Relaxed crystal structures

Ti(IO3)4 (P-1), relaxed in r2SCAN+rVV10:
{"group": "P-1", "cell": {"a": 5.377, "b": 6.65, "c": 7.368, "alpha": 88.81, "beta": 74.22, "gamma": 77.13}, "sites": [["Ti", "1a", 0, 0, 0], ["I", "2i", 0.083, 0.3098, 0.3232], ["I", "2i", 0.4813, 0.2684, 0.7735], ["O", "2i", 0.0537, 0.7315, 0.8758], ["O", "2i", 0.1391, 0.4335, 0.6174], ["O", "2i", 0.2391, 0.8906, 0.1474], ["O", "2i", 0.3017, 0.0601, 0.8003], ["O", "2i", 0.344, 0.7862, 0.4684], ["O", "2i", 0.3634, 0.3956, 0.1803]]}

Hf2TiGeO8 (I-4), relaxed in r2SCAN+rVV10:
{"group": "I-4", "cell": {"a": 4.892, "c": 10.402}, "sites": [["Ge", "2a", 0, 0, 0], ["Ti", "2c", 0, 0.5, 0.25], ["Hf", "2b", 0, 0, 0.5], ["Hf", "2d", 0, 0.5, 0.75], ["O", "8g", 0.2549, 0.1824, 0.0853], ["O", "8g", 0.8218, 0.7799, 0.3348]]}

TiGe2O6 (P42/mnm), relaxed in r2SCAN+rVV10:
{"group": "P4_2/mnm", "cell": {"a": 4.467, "c": 8.718}, "sites": [["Ti", "2a", 0, 0, 0], ["Ge", "4e", 0, 0, 0.3336], ["O", "4f", 0.3099, 0.3099, 0], ["O", "8j", 0.3022, 0.3022, 0.3295]]}

Hf2TiSnO8 (P2), relaxed in r2SCAN+rVV10:
{"group": "P2", "cell": {"a": 4.794, "b": 5.634, "c": 5.115, "beta": 88.11}, "sites": [["Hf", "1a", 0, 0.18, 0], ["Hf", "1b", 0, 0.8067, 0.5], ["Ti", "1c", 0.5, 0.6746, 0], ["Sn", "1d", 0.5, 0.3248, 0.5], ["O", "2e", 0.2722, 0.3931, 0.1784], ["O", "2e", 0.225, 0.0943, 0.6642], ["O", "2e", 0.7223, 0.5997, 0.3055], ["O", "2e", 0.7625, 0.8787, 0.8396]]}

MgTi2O2(AsO4)2 (P21/c), relaxed in r2SCAN+rVV10:
{"group": "P2_1/c", "cell": {"a": 7.635, "b": 7.553, "c": 7.404, "beta": 120.16}, "sites": [["Mg", "2a", 0, 0, 0], ["Ti", "4e", 0.7414, 0.2248, 0.5302], ["As", "4e", 0.2477, 0.127, 0.7512], ["O", "4e", 0.7776, 0.1708, 0.7742], ["O", "4e", 0.7719, 0.0027, 0.0741], ["O", "4e", 0.4573, 0.25, 0.8672], ["O", "4e", 0.2407, 1.0082, 0.5561], ["O", "4e", 0.053, 0.2311, 0.1539]]}

Li2TiSnO2(AsO4)2 (P21/m), relaxed in r2SCAN+rVV10:
{"group": "P2_1/m", "cell": {"a": 7.342, "b": 6.696, "c": 7.595, "beta": 89.89}, "sites": [["Li", "2b", 0.5, 0, 0], ["Li", "2c", 0, 0, 0.5], ["Ti", "2e", 0.1409, 0.25, 0.2306], ["Sn", "2e", 0.6464, 0.25, 0.2734], ["As", "2e", 0.8704, 0.25, 0.8661], ["As", "2e", 0.3722, 0.25, 0.6377], ["O", "2e", 0.3843, 0.25, 0.1833], ["O", "2e", 0.9027, 0.25, 0.3431], ["O", "2e", 0.0572, 0.25, 0.9967], ["O", "2e", 0.5737, 0.25, 0.5317], ["O", "2e", 0.678, 0.25, -0.0093], ["O", "2e", 0.1896, 0.25, 0.5054], ["O", "4f", 0.1237, 0.5471, 0.2618], ["O", "4f", 0.6347, 0.553, 0.2244]]}

ZnTi2O2(AsO4)2 (P21/c), relaxed in r2SCAN+rVV10:
{"group": "P2_1/c", "cell": {"a": 7.67, "b": 7.485, "c": 7.412, "beta": 120.46}, "sites": [["Zn", "2a", 0, 0, 0], ["Ti", "4e", 0.7389, 0.2234, 0.5288], ["As", "4e", 0.2488, 0.13, 0.7513], ["O", "4e", 0.7738, 0.1722, 0.7739], ["O", "4e", 0.7605, 0.002, 0.0687], ["O", "4e", 0.4545, 0.2592, 0.8603], ["O", "4e", 0.2374, 0.012, 0.5529], ["O", "4e", 0.0501, 0.2306, 0.1583]]}

MgTiSnO2(AsO4)2 (P-1), relaxed in r2SCAN+rVV10:
{"group": "P-1", "cell": {"a": 7.698, "b": 7.657, "c": 7.308, "alpha": 89.33, "beta": 119.12, "gamma": 90.72}, "sites": [["Mg", "1a", 0, 0, 0], ["Mg", "1g", 0, 0.5, 0.5], ["Ti", "2i", 0.7344, 0.2297, 0.5073], ["Sn", "2i", 0.7418, 0.2695, 0.0125], ["As", "2i", 0.2505, 0.1339, 0.7486], ["As", "2i", 0.2462, 0.3691, 0.253], ["O", "2i", 0.7859, 0.1758, 0.778], ["O", "2i", 0.7689, 0.3328, 0.2851], ["O", "2i", 0.7618, -0.0089, 0.0639], ["O", "2i", 0.7835, 0.4968, 0.585], ["O", "2i", 0.4438, 0.2714, 0.8482], ["O", "2i", 0.4574, 0.2565, 0.3836], ["O", "2i", 0.2616, 0.0028, 0.5709], ["O", "2i", 0.2322, 0.4732, 0.0431], ["O", "2i", 0.06, 0.2204, 0.1712], ["O", "2i", 0.0506, 0.2599, 0.6401]]}

LiTiO(AsO4) (P21/c), relaxed in r2SCAN+rVV10:
{"group": "P2_1/c", "cell": {"a": 7.44, "b": 7.977, "c": 7.212, "beta": 118.75}, "sites": [["Li", "4e", 0.249, 0.4474, 0.7277], ["Ti", "4e", 0.7495, 0.2428, 0.5143], ["As", "4e", 0.2503, 0.1125, 0.7507], ["O", "4e", 0.7509, 0.1862, 0.7511], ["O", "4e", 0.7512, 0.0066, 0.0561], ["O", "4e", 0.4441, 0.252, 0.8474], ["O", "4e", 0.2533, 0.9956, 0.5573], ["O", "4e", 0.055, 0.2492, 0.1473]]}
